Relaxed structures: I41md NbAs(001) on Fm-3m Co2FeAl(111)

6 cells of NbAs(001) on 5 of Co2FeAl(111), with [100] along [1-21]; the film is strained by +0.1% and −3.7% in the plane and +2.1% along its normal. The learned potential PET-MAD placed the film on the substrate, for up to three pairs of terminations. DFT then relaxed up to 6 Å on each side of the interface, with the rest of the substrate held and the rest of the film rigid, and the same atoms of each slab alone.

The interface (20 Al, 24 As, 40 Co, 20 Fe and 24 Nb atoms), relaxed in r2SCAN+rVV10:
128
Lattice="0 6.9121 0 -9.9767 -3.456 0 0 0 38.4" pbc="T T F"
Co -7.981 0 7.418
Co -3.991 0 7.418
Co 0 0 7.418
Co -5.986 3.456 7.418
Co -1.995 3.456 7.418
Al -7.981 -2.304 8.232
Al -5.986 1.152 8.232
Al -1.995 1.152 8.232
Al -3.991 4.608 8.232
Al 0 4.608 8.232
Co -5.986 -1.152 9.047
Co -7.981 2.304 9.047
Co -3.991 2.304 9.047
Co 0 2.304 9.047
Co -1.995 5.76 9.047
Fe -7.981 0 9.862
Fe -3.991 0 9.862
Fe 0 0 9.862
Fe -5.986 3.456 9.862
Fe -1.995 3.456 9.862
Co -7.981 -2.304 10.676
Co -5.986 1.152 10.676
Co -1.995 1.152 10.676
Co -3.991 4.608 10.676
Co 0 4.608 10.676
Al -5.986 -1.152 11.491
Al -7.981 2.304 11.491
Al -3.991 2.304 11.491
Al 0 2.304 11.491
Al -1.995 5.76 11.491
Co -7.981 0 12.306
Co -3.991 0 12.306
Co 0 0 12.306
Co -5.986 3.456 12.306
Co -1.995 3.456 12.306
Fe -7.981 -2.304 13.12
Fe -5.986 1.152 13.12
Fe -1.995 1.152 13.12
Fe -3.991 4.608 13.12
Fe 0 4.608 13.12
Co -5.986 -1.152 13.935
Co -7.981 2.304 13.935
Co -3.991 2.304 13.935
Co 0 2.304 13.935
Co -1.995 5.76 13.935
Al -7.982 0.001 14.744
Al -5.984 3.456 14.745
Al -1.996 3.456 14.724
Al -3.991 0.003 14.753
Al 0 0.003 14.751
Co -7.98 -2.302 15.587
Co -5.987 1.155 15.592
Co -1.996 1.159 15.595
Co -3.99 4.605 15.587
Co -0.001 4.606 15.581
Fe -9.971 -1.155 16.38
Fe -5.981 -1.149 16.363
Fe -7.985 2.307 16.362
Fe -3.995 2.302 16.386
Fe -1.995 5.772 16.35
Co -1.997 3.469 17.14
Co -7.97 0.008 17.196
Co -3.983 0 17.223
Co -0.011 -0.002 17.216
Co -5.99 3.467 17.201
Al -8.005 -2.299 18.059
Al -9.968 1.129 18.053
Al -5.958 1.165 18.073
Al -2 1.182 18.081
Al -3.991 4.588 18.064
Co -5.938 -1.167 18.824
Co -8.035 2.283 18.822
Co -1.998 5.769 18.804
Co -9.945 -1.147 18.935
Co -4.013 2.326 18.96
Fe -1.946 3.476 19.418
Fe -7.809 -0.041 19.541
Fe -6.199 3.429 19.544
Fe -3.936 -0.068 19.606
Fe -0.066 6.839 19.597
Nb -2.042 1.471 21.081
Nb -8.662 -1.936 21.174
Nb -5.407 1.508 21.161
Nb -8.762 1.575 21.232
Nb -5.305 5.045 21.247
Nb -2.06 5.089 21.283
As -7.056 -0.176 22.188
As -3.718 -0.128 22.239
As -3.687 3.242 22.163
As -0.411 3.248 22.164
As -7.014 3.275 22.181
As -0.374 6.775 22.228
Nb -7.031 -1.904 24.153
Nb -7.038 1.553 24.153
Nb -3.71 1.57 24.164
Nb -0.383 1.567 24.16
Nb -3.707 5 24.168
Nb -0.387 5.001 24.163
As -8.694 -0.174 25.175
As -5.372 -0.174 25.174
As -2.046 -0.171 25.176
As -8.698 3.283 25.173
As -5.377 3.283 25.176
As -2.045 3.287 25.181
Nb -7.035 -0.172 27.177
Nb -3.709 -0.172 27.177
Nb -7.035 3.284 27.177
Nb -3.709 3.284 27.177
Nb -0.384 3.284 27.177
Nb -0.384 6.74 27.177
As -8.698 -1.902 28.175
As -8.698 1.554 28.175
As -5.373 1.554 28.175
As -2.047 1.554 28.175
As -5.373 5.01 28.175
As -2.047 5.01 28.175
Nb -8.701 -0.173 30.157
Nb -5.376 -0.173 30.157
Nb -2.05 -0.173 30.157
Nb -8.701 3.283 30.157
Nb -5.376 3.283 30.157
Nb -2.05 3.283 30.157
As -7.041 -1.902 31.14
As -7.041 1.554 31.14
As -3.715 1.554 31.14
As -0.39 1.554 31.14
As -3.715 5.01 31.14
As -0.39 5.01 31.14

The strained slab of I41md NbAs(001) alone (24 As and 24 Nb atoms), relaxed in r2SCAN+rVV10:
48
Lattice="0 6.9121 0 -9.9767 -3.456 0 0 0 23.04" pbc="T T F"
Nb -8.646 -1.88 6.577
Nb -5.313 -1.746 6.586
Nb -5.317 1.592 6.585
Nb -8.64 1.726 6.576
Nb -1.974 1.723 6.577
Nb -1.979 5.036 6.577
As -7.03 -0.079 7.441
As -3.595 -0.073 7.437
As -0.378 -0.08 7.466
As -6.928 3.383 7.463
As -3.694 3.377 7.455
As -0.266 3.383 7.461
Nb -6.976 -1.801 9.418
Nb -6.976 1.648 9.416
Nb -3.65 1.648 9.415
Nb -0.325 1.652 9.424
Nb -3.65 5.11 9.413
Nb -0.325 5.107 9.426
As -8.637 -0.076 10.445
As -5.312 -0.076 10.434
As -1.989 -0.076 10.444
As -8.636 3.38 10.439
As -5.312 3.38 10.441
As -1.99 3.379 10.437
Nb -6.976 -0.077 12.431
Nb -3.65 -0.077 12.431
Nb -0.325 -0.077 12.431
Nb -6.976 3.379 12.431
Nb -3.65 3.379 12.431
Nb -0.325 3.379 12.431
As -8.639 -1.806 13.43
As -5.314 -1.806 13.43
As -8.639 1.65 13.43
As -5.314 1.65 13.43
As -1.988 1.65 13.43
As -1.988 5.106 13.43
Nb -8.642 -0.078 15.412
Nb -5.317 -0.078 15.412
Nb -1.991 -0.078 15.412
Nb -8.642 3.378 15.412
Nb -5.317 3.378 15.412
Nb -1.991 3.378 15.412
As -6.982 -1.807 16.395
As -6.982 1.649 16.395
As -3.656 1.649 16.395
As -0.331 1.649 16.395
As -3.656 5.105 16.395
As -0.331 5.105 16.395

The interface (20 Al, 24 As, 40 Co, 20 Fe and 24 Nb atoms), relaxed in r2SCAN+rVV10:
128
Lattice="0 6.9121 0 -9.9767 -3.456 0 0 0 38.4" pbc="T T F"
Co -7.981 -2.304 7.258
Co -5.986 1.152 7.258
Co -1.995 1.152 7.258
Co -3.991 4.608 7.258
Co 0 4.608 7.258
Fe -5.986 -1.152 8.073
Fe -7.981 2.304 8.073
Fe -3.991 2.304 8.073
Fe 0 2.304 8.073
Fe -1.995 5.76 8.073
Co -7.981 0 8.888
Co -3.991 0 8.888
Co 0 0 8.888
Co -5.986 3.456 8.888
Co -1.995 3.456 8.888
Al -7.981 -2.304 9.702
Al -5.986 1.152 9.702
Al -1.995 1.152 9.702
Al -3.991 4.608 9.702
Al 0 4.608 9.702
Co -5.986 -1.152 10.517
Co -7.981 2.304 10.517
Co -3.991 2.304 10.517
Co 0 2.304 10.517
Co -1.995 5.76 10.517
Fe -7.981 0 11.331
Fe -3.991 0 11.331
Fe 0 0 11.331
Fe -5.986 3.456 11.331
Fe -1.995 3.456 11.331
Co -7.981 -2.304 12.146
Co -5.986 1.152 12.146
Co -1.995 1.152 12.146
Co -3.991 4.608 12.146
Co 0 4.608 12.146
Al -5.986 -1.152 12.961
Al -7.981 2.304 12.961
Al -3.991 2.304 12.961
Al 0 2.304 12.961
Al -1.995 5.76 12.961
Co -7.981 0 13.775
Co -3.991 0 13.775
Co 0 0 13.775
Co -5.986 3.456 13.775
Co -1.995 3.456 13.775
Fe -7.981 -2.304 14.591
Fe -9.975 1.153 14.571
Fe -5.986 1.152 14.591
Fe -1.995 1.153 14.593
Fe -3.992 4.609 14.57
Co -5.988 -1.156 15.424
Co -9.975 -1.149 15.425
Co -7.98 2.301 15.424
Co -3.993 2.308 15.426
Co -1.996 5.756 15.418
Al -7.976 -0.001 16.232
Al -3.991 0.011 16.208
Al 0.001 0.01 16.21
Al -5.992 3.454 16.233
Al -1.995 3.452 16.229
Co -3.99 4.614 16.971
Co -0.001 4.614 16.977
Co -7.978 -2.3 17.052
Co -5.988 1.155 17.056
Co -1.995 1.158 17.064
Fe -6.005 -1.144 17.89
Fe -7.96 2.313 17.89
Fe -3.978 2.325 17.882
Fe -0.012 2.324 17.881
Fe -1.994 5.765 17.877
Co -7.925 -0.014 18.74
Co -3.961 0 18.665
Co -0.037 0.001 18.669
Co -6.042 3.442 18.741
Co -1.989 3.424 18.728
Al -9.891 1.169 19.263
Al -4.06 4.622 19.252
Al -8.143 -2.317 19.439
Al -5.828 1.138 19.45
Al -2.005 1.094 19.505
Nb -3.703 2.792 21.108
Nb -0.343 2.792 21.111
Nb -6.987 -0.632 21.205
Nb -3.668 -0.574 21.229
Nb -7.033 2.817 21.199
Nb -0.379 6.335 21.232
As -2.023 4.529 22.147
As -8.668 -2.349 22.211
As -8.692 1.085 22.179
As -5.352 1.109 22.213
As -2.023 1.136 22.215
As -5.331 4.54 22.176
Nb -2.022 2.841 24.149
Nb -8.671 -0.621 24.158
Nb -5.344 -0.632 24.161
Nb -2.022 -0.633 24.152
Nb -8.677 2.825 24.161
Nb -5.349 2.836 24.157
As -7.011 -2.354 25.177
As -7.009 1.101 25.177
As -3.682 1.101 25.175
As -0.362 1.101 25.175
As -3.682 4.559 25.176
As -0.361 4.56 25.175
Nb -8.673 -2.351 27.177
Nb -8.673 1.105 27.177
Nb -5.347 1.105 27.177
Nb -2.022 1.105 27.177
Nb -5.347 4.561 27.177
Nb -2.022 4.561 27.177
As -7.011 -0.625 28.176
As -3.685 -0.625 28.176
As -7.011 2.831 28.176
As -3.685 2.831 28.176
As -0.36 2.831 28.176
As -0.36 6.287 28.176
Nb -7.014 -2.352 30.158
Nb -7.014 1.104 30.158
Nb -3.688 1.104 30.158
Nb -0.363 1.104 30.158
Nb -3.688 4.56 30.158
Nb -0.363 4.56 30.158
As -8.679 -0.625 31.141
As -5.353 -0.625 31.141
As -2.028 -0.625 31.141
As -8.679 2.831 31.141
As -5.353 2.831 31.141
As -2.028 2.831 31.141
